Relaxed structures from a DFT study of interstitial B at the coincidence interface of C54 TiSi2(001) with bcc Ta(110)

They can include metastable forms and reference structures, such as a clean host or a free molecule. Learned potentials proposed many of the starting structures, and made any amorphous part.

A slab (BSi72Ta60Ti36), relaxed in r2SCAN with the first 33 atoms held:
169
Lattice="7.1153 4.1324 0 -7.2 12.3972 0 0 0 33.49" pbc="T T F"
Ta 2.035 4.507 12.971
Ta -0.79 9.544 13.303
Ta -2.353 11.867 13.297
Ta -1.022 14.981 13.343
Ta 0.564 1.54 13.354
Ta 3.406 1.986 13.377
Ta -0.773 4.052 13.422
Ta 4.842 4.965 13.412
Ta -2.115 6.433 13.356
Ta 0.659 7.025 13.376
Ta 3.507 7.469 13.354
Ta -3.633 8.828 13.431
Ta 0.491 12.584 13.43
Ta 2.095 10.055 13.56
Ta -5.242 11.346 13.56
Si 4.44 3.232 15.46
Si -0.367 5.791 15.47
Si -2.848 10.268 15.456
Si -0.292 11.151 15.455
Si 2.057 1.671 15.593
Ti 2.036 4.512 15.587
Si -3.042 7.256 15.608
Si 2.013 7.353 15.588
Si -0.079 14.169 15.589
Si -0.278 2.968 15.663
Ti 6.833 4.409 15.73
Si 4.355 6.055 15.655
Ti -0.439 8.493 15.702
Ti 4.353 8.743 15.731
Ti -2.695 12.928 15.699
Ti 1.993 12.774 15.815
Si 1.973 9.988 16.05
Si -5.097 11.433 16.051
B -2.293 11.93 5.973
Ta 1.312 3.002 6.493
Ta 4.123 3.685 6.5
Ta 7.039 4.134 6.492
Ta -0.094 5.475 6.513
Ta 2.747 6.061 6.51
Ta 5.586 6.619 6.519
Ta -1.493 7.816 6.523
Ta 1.332 8.506 6.509
Ta 4.173 9.046 6.515
Ta -3.143 10.032 6.482
Ta -0.256 11.004 6.514
Ta 2.69 11.463 6.524
Ta -4.331 12.855 6.495
Ta -1.446 13.836 6.459
Ta 1.263 14.004 6.517
Ta -2.305 11.931 8.604
Ta 0.642 1.472 8.702
Ta 3.496 2.04 8.681
Ta -0.807 3.966 8.733
Ta 2.041 4.512 8.699
Ta 4.9 5.093 8.737
Ta 0.605 7.008 8.731
Ta 3.458 7.561 8.746
Ta -0.869 9.443 8.721
Ta -5.133 11.365 8.746
Ta 0.53 12.505 8.748
Ta -2.25 6.409 8.774
Ta -3.748 8.83 8.841
Ta 1.986 10.022 8.752
Ta -0.853 15.05 8.806
Ta 1.295 2.918 10.994
Ta 4.173 3.522 11.011
Ta 7.021 4.09 11.047
Ta -0.098 5.487 11.025
Ta 2.788 6.094 11.002
Ta -1.54 7.946 11.042
Ta -3.011 10.424 11.046
Ta -0.156 11 11.039
Ta -4.438 12.851 11.043
Ta -1.608 13.453 11.019
Ta 5.594 6.58 11.062
Ta 1.323 8.564 11.073
Ta 4.181 9.063 11.065
Ta 2.687 11.517 11.115
Ta 1.27 14.015 11.104
Si 3.285 3.852 17.742
Si 0.791 5.179 17.743
Ti 0.881 2.434 17.833
Si -1.465 3.817 17.815
Si 5.543 5.214 17.808
Ti -1.558 6.553 17.764
Ti 3.196 6.596 17.831
Si 0.838 7.955 17.815
Si -1.628 9.285 17.809
Si -1.503 12.129 17.796
Si -3.968 13.465 17.815
Ti -1.569 14.869 17.752
Si -3.899 7.971 17.905
Si -6.332 12.124 17.946
Si 0.768 13.45 17.896
Si 3.204 9.302 17.95
Ti -3.856 10.694 17.955
Ti 0.725 10.724 17.951
Si 5.645 3.849 19.942
Si 3.173 5.168 19.948
Si -1.501 7.951 19.948
Si -1.616 13.472 19.931
Si 0.834 1.085 20.007
Ti 3.228 2.47 19.957
Si 0.89 3.865 19.956
Si -1.582 5.171 19.96
Ti 0.84 6.559 19.961
Ti 5.587 6.581 19.977
Si 3.247 7.953 20.019
Si -3.961 9.303 20.042
Si 0.792 9.276 20.001
Ti -1.561 10.71 19.968
Ti 3.196 10.706 20.023
Si -3.913 12.139 20.003
Si 0.839 12.114 20.022
Ti 0.81 14.842 20.015
Si -0.299 1.788 22.099
Si 2.005 3.154 22.115
Ti -0.34 4.526 22.121
Ti 4.419 4.517 22.09
Si -2.669 5.9 22.139
Si 2.075 5.908 22.129
Si -0.387 7.233 22.125
Si 4.369 7.248 22.142
Ti -2.722 8.624 22.13
Ti 2.008 8.633 22.133
Si -5.082 10.039 22.13
Si -0.346 10.019 22.102
Si -2.792 11.385 22.106
Si 1.958 11.403 22.102
Ti -5.151 12.782 22.118
Ti -0.396 12.787 22.095
Si -2.741 14.175 22.084
Si -0.445 15.509 22.087
Si -0.322 3.123 24.247
Si 4.373 3.112 24.221
Ti 6.819 4.484 24.203
Si -2.928 7.254 24.248
Si 2.055 10.091 24.223
Si -0.389 11.397 24.216
Ti -2.754 12.788 24.245
Ti 1.996 12.782 24.245
Si -0.328 14.169 24.23
Si 2.083 1.778 24.251
Ti 2.026 4.543 24.343
Si -0.264 5.913 24.262
Si 4.471 5.872 24.253
Si 2 7.25 24.294
Ti 4.363 8.622 24.344
Ti -0.29 8.676 24.261
Si -2.697 10.009 24.279
Si -5.157 11.385 24.274
Si -1.833 6.254 26.088
Si -1.455 3.493 26.348
Si 2.459 8.848 26.268
Si -1.452 12.042 26.311
Ti -1.602 14.762 26.339
Ti 0.823 2.342 26.404
Si 3.31 3.682 26.447
Si 5.624 5.03 26.374
Ti 3.286 6.414 26.407
Ti 0.501 7.136 26.402
Si -1.585 9.446 26.423
Ti -3.899 10.703 26.391
Ti 0.793 10.738 26.374
Si -6.343 12.018 26.384
Si -4.054 13.465 26.356
Si 0.787 13.491 26.409
Si -4.218 8.124 26.622
Si 1.319 4.762 27.003

A slab (BSi72Ta60Ti36), relaxed in r2SCAN with the first 33 atoms held:
169
Lattice="7.1153 4.1324 0 -7.2 12.3972 0 0 0 33.49" pbc="T T F"
Ta 2.035 4.507 12.971
Ta -0.79 9.544 13.303
Ta -2.353 11.867 13.297
Ta -1.022 14.981 13.343
Ta 0.564 1.54 13.354
Ta 3.406 1.986 13.377
Ta -0.773 4.052 13.422
Ta 4.842 4.965 13.412
Ta -2.115 6.433 13.356
Ta 0.659 7.025 13.376
Ta 3.507 7.469 13.354
Ta -3.633 8.828 13.431
Ta 0.491 12.584 13.43
Ta 2.095 10.055 13.56
Ta -5.242 11.346 13.56
Si 4.44 3.232 15.46
Si -0.367 5.791 15.47
Si -2.848 10.268 15.456
Si -0.292 11.151 15.455
Si 2.057 1.671 15.593
Ti 2.036 4.512 15.587
Si -3.042 7.256 15.608
Si 2.013 7.353 15.588
Si -0.079 14.169 15.589
Si -0.278 2.968 15.663
Ti 6.833 4.409 15.73
Si 4.355 6.055 15.655
Ti -0.439 8.493 15.702
Ti 4.353 8.743 15.731
Ti -2.695 12.928 15.699
Ti 1.993 12.774 15.815
Si 1.973 9.988 16.05
Si -5.097 11.433 16.051
Ta 1.315 2.972 6.507
Ta 4.163 3.528 6.511
Ta -0.099 5.486 6.513
Ta 2.75 6.041 6.508
Ta 5.589 6.573 6.518
Ta -1.557 7.955 6.532
Ta 1.311 8.522 6.531
Ta 4.16 9.088 6.517
Ta -2.995 10.424 6.543
Ta -0.142 10.984 6.543
Ta 2.704 11.539 6.54
Ta -4.448 12.887 6.529
Ta -1.579 13.453 6.53
Ta 1.275 14.001 6.538
Ta -0.18 16.454 6.515
Ta 0.606 1.456 8.719
Ta -0.818 3.963 8.709
Ta 2.032 4.507 8.686
Ta 4.882 5.051 8.707
Ta -2.239 6.445 8.746
Ta 0.606 7.007 8.72
Ta 3.459 7.557 8.721
Ta -0.834 9.474 8.749
Ta -2.303 11.934 8.747
Ta -3.742 14.402 8.717
Ta -0.898 14.964 8.743
Ta -3.698 8.911 8.771
Ta 2.022 10.036 8.767
Ta -5.159 11.373 8.764
Ta 0.561 12.497 8.77
Ta 1.278 2.922 10.995
Ta 4.162 3.523 11.012
Ta 6.998 4.079 11.043
Ta -0.098 5.489 11.017
Ta 2.787 6.09 10.993
Ta 5.591 6.574 11.049
Ta -1.533 7.944 11.042
Ta 4.183 9.068 11.049
Ta -1.605 13.463 11.036
Ta 1.332 8.558 11.07
Ta -3.012 10.414 11.061
Ta -0.126 10.993 11.063
Ta 2.705 11.528 11.111
Ta -4.469 12.851 11.068
Ta 1.272 14.013 11.108
Si 3.287 3.854 17.743
Si 0.789 5.18 17.749
Ti -1.569 14.87 17.75
Ti 0.882 2.437 17.834
Si -1.465 3.814 17.808
Si 5.543 5.215 17.802
Ti -1.559 6.55 17.763
Ti 3.197 6.595 17.833
Si 0.84 7.952 17.822
Si -1.63 9.282 17.805
Si -1.506 12.123 17.795
Si -3.964 13.466 17.815
Si -3.901 7.967 17.902
Si -6.333 12.127 17.942
Si 0.768 13.449 17.893
Si 3.202 9.297 17.95
Ti -3.857 10.691 17.95
Ti 0.724 10.719 17.956
Si 5.643 3.852 19.94
Si -1.609 13.473 19.926
Si 0.83 1.087 20.005
Ti 3.224 2.476 19.954
Si 0.895 3.87 19.963
Si -1.574 5.164 19.954
Si 3.17 5.166 19.954
Ti 0.841 6.554 19.978
Ti 5.585 6.583 19.966
Si -1.493 7.944 19.951
Si 3.24 7.952 20.026
Si -3.967 9.303 20.029
Si 0.791 9.272 20.02
Ti -1.555 10.699 19.969
Ti 3.192 10.705 20.017
Si -3.916 12.142 19.99
Si 0.832 12.117 20.021
Ti 0.808 14.849 20.008
Si -2.736 14.186 22.049
Si -0.278 1.824 22.086
Si 2.009 3.16 22.148
Ti -0.349 4.516 22.139
Ti 4.438 4.54 22.1
Si -2.666 5.885 22.105
Si -0.391 7.231 22.143
Si 4.364 7.236 22.132
Ti -2.734 8.624 22.104
Si -5.093 10.04 22.113
Si -2.787 11.372 22.078
Si 1.931 11.382 22.089
Ti -5.137 12.799 22.113
Ti -0.403 12.779 22.097
Si -0.43 15.541 22.087
Si 2.065 5.879 22.16
Ti 2.002 8.616 22.159
Si -0.35 9.991 22.157
Si -3.045 7.242 24.138
Si 4.46 3.099 24.194
Ti 6.87 4.551 24.209
Si -2.758 10.017 24.246
Si -0.442 11.401 24.239
Ti -2.748 12.79 24.166
Ti 1.948 12.778 24.217
Si -0.308 14.184 24.212
Si 2.153 1.784 24.265
Si -0.366 3.167 24.346
Si -0.319 5.799 24.287
Si 4.522 5.879 24.258
Si 2.015 7.191 24.311
Ti 4.277 8.664 24.302
Si 1.969 10.094 24.25
Si -5.161 11.395 24.253
Ti 2.062 4.529 24.434
Ti -0.337 8.597 24.395
B 0.349 4.454 26.045
Si -1.948 6.715 26.076
Si 2.198 8.746 26.269
Si -1.599 12.121 26.334
Ti 0.956 2.333 26.424
Si 3.613 3.662 26.404
Ti 3.538 6.611 26.417
Ti 0.613 6.695 26.437
Si -1.679 9.58 26.416
Ti -3.958 10.726 26.395
Ti 0.724 10.791 26.396
Si -6.355 12.018 26.39
Si -3.874 13.442 26.375
Si 0.821 13.487 26.382
Ti -1.499 14.74 26.356
Si -1.609 4.314 26.537
Si 5.803 5.006 26.511
Si -4.155 8.096 26.555
Si 1.843 4.721 27.386

A slab (BSi72Ta60Ti36), relaxed in r2SCAN with the first 33 atoms held:
169
Lattice="7.1153 4.1324 0 -7.2 12.3972 0 0 0 33.49" pbc="T T F"
Ta 2.035 4.507 12.971
Ta -0.79 9.544 13.303
Ta -2.353 11.867 13.297
Ta -1.022 14.981 13.343
Ta 0.564 1.54 13.354
Ta 3.406 1.986 13.377
Ta -0.773 4.052 13.422
Ta 4.842 4.965 13.412
Ta -2.115 6.433 13.356
Ta 0.659 7.025 13.376
Ta 3.507 7.469 13.354
Ta -3.633 8.828 13.431
Ta 0.491 12.584 13.43
Ta 2.095 10.055 13.56
Ta -5.242 11.346 13.56
Si 4.44 3.232 15.46
Si -0.367 5.791 15.47
Si -2.848 10.268 15.456
Si -0.292 11.151 15.455
Si 2.057 1.671 15.593
Ti 2.036 4.512 15.587
Si -3.042 7.256 15.608
Si 2.013 7.353 15.588
Si -0.079 14.169 15.589
Si -0.278 2.968 15.663
Ti 6.833 4.409 15.73
Si 4.355 6.055 15.655
Ti -0.439 8.493 15.702
Ti 4.353 8.743 15.731
Ti -2.695 12.928 15.699
Ti 1.993 12.774 15.815
Si 1.973 9.988 16.05
Si -5.097 11.433 16.051
Ta 1.315 2.972 6.507
Ta 4.163 3.527 6.511
Ta -0.099 5.486 6.513
Ta 2.75 6.041 6.508
Ta 5.59 6.573 6.518
Ta -1.557 7.955 6.533
Ta 1.311 8.522 6.531
Ta 4.16 9.089 6.517
Ta -2.995 10.424 6.543
Ta -0.142 10.983 6.543
Ta 2.704 11.54 6.54
Ta -4.447 12.887 6.53
Ta -1.579 13.453 6.53
Ta 1.275 14.002 6.538
Ta -0.18 16.454 6.515
Ta 0.605 1.456 8.72
Ta -0.817 3.963 8.709
Ta 2.033 4.507 8.686
Ta 4.882 5.051 8.707
Ta -2.239 6.445 8.747
Ta 0.606 7.007 8.72
Ta 3.459 7.557 8.721
Ta -0.834 9.474 8.75
Ta -2.303 11.934 8.748
Ta -3.742 14.402 8.718
Ta -0.898 14.964 8.743
Ta -3.698 8.911 8.771
Ta 2.022 10.036 8.767
Ta -5.159 11.373 8.764
Ta 0.561 12.497 8.77
Ta 1.278 2.922 10.995
Ta 4.162 3.523 11.012
Ta 6.998 4.078 11.044
Ta -0.098 5.489 11.017
Ta 2.788 6.09 10.993
Ta 5.591 6.574 11.049
Ta -1.533 7.944 11.043
Ta 4.183 9.068 11.049
Ta -1.605 13.463 11.037
Ta 1.333 8.558 11.071
Ta -3.012 10.414 11.061
Ta -0.125 10.994 11.063
Ta 2.705 11.528 11.111
Ta -4.469 12.851 11.069
Ta 1.273 14.013 11.108
Si 3.283 3.844 17.742
Si 0.79 5.175 17.736
Ti 0.877 2.429 17.836
Si -1.47 3.813 17.81
Si 5.54 5.208 17.803
Ti -1.559 6.554 17.765
Ti 3.191 6.594 17.824
Si 0.832 7.962 17.807
Si -1.628 9.291 17.805
Si -1.499 12.133 17.797
Si -3.97 13.461 17.816
Ti -1.571 14.868 17.753
Si -3.899 7.978 17.909
Si 3.208 9.309 17.946
Ti 0.727 10.734 17.947
Si 0.768 13.454 17.903
Ti -3.853 10.696 17.957
Si -6.329 12.117 17.952
Si 5.654 3.843 19.945
Si 3.167 5.163 19.934
Ti 0.837 6.559 19.939
Si -1.509 7.963 19.945
Si -1.619 13.471 19.943
Si 0.831 1.08 20.012
Ti 3.229 2.467 19.961
Si 0.886 3.864 19.956
Si -1.582 5.168 19.956
Ti 5.587 6.574 19.965
Si 3.237 7.954 19.996
Si 0.786 9.281 19.985
Ti -1.566 10.716 19.967
Ti 3.194 10.707 20.021
Si -3.908 12.137 20.014
Si 0.843 12.113 20.03
Ti 0.805 14.844 20.037
Si -3.961 9.306 20.052
Si -0.325 1.766 22.121
Si 1.995 3.135 22.104
Ti -0.357 4.526 22.124
Ti 4.404 4.495 22.072
Si -2.672 5.909 22.141
Si 2.046 5.909 22.105
Si -0.389 7.235 22.097
Si 4.377 7.255 22.106
Ti -2.713 8.63 22.149
Ti 2.012 8.634 22.106
Si -5.073 10.046 22.143
Si -0.339 10.035 22.072
Si -2.786 11.396 22.129
Si 1.973 11.402 22.117
Ti -5.154 12.784 22.123
Ti -0.384 12.802 22.103
Si -2.738 14.168 22.11
Si -0.455 15.521 22.129
Si 4.285 5.868 24.121
Si 2.034 1.772 24.249
Si -0.284 3.133 24.203
Ti -0.275 8.697 24.193
Si 2.094 10.044 24.221
Si -0.343 11.395 24.204
Si 4.342 3.133 24.258
Ti 1.982 4.536 24.324
Ti 6.75 4.504 24.284
Si -0.282 5.97 24.262
Si -2.892 7.216 24.299
Si 2.002 7.281 24.273
Ti 4.39 8.613 24.301
Si -2.659 10.001 24.302
Si -5.162 11.395 24.267
Ti -2.762 12.782 24.31
Ti 2.027 12.788 24.258
Si -0.332 14.164 24.262
B 5.548 6.465 25.622
Si -1.769 6.183 26.167
Ti 3.262 6.366 26.349
Si 2.583 8.797 26.308
Si -1.37 11.937 26.31
Ti -1.67 14.697 26.332
Ti 0.708 2.371 26.382
Ti 0.502 7.268 26.384
Si -1.505 9.377 26.433
Ti -3.867 10.715 26.369
Ti 0.865 10.683 26.358
Si -6.246 12.008 26.403
Si 0.776 13.442 26.434
Si -4.176 13.532 26.388
Si 3.215 3.659 26.482
Si -4.186 8.135 26.629
Si 5.937 4.764 26.843
Si -2.07 3.948 26.944
Si 1.219 4.802 26.979
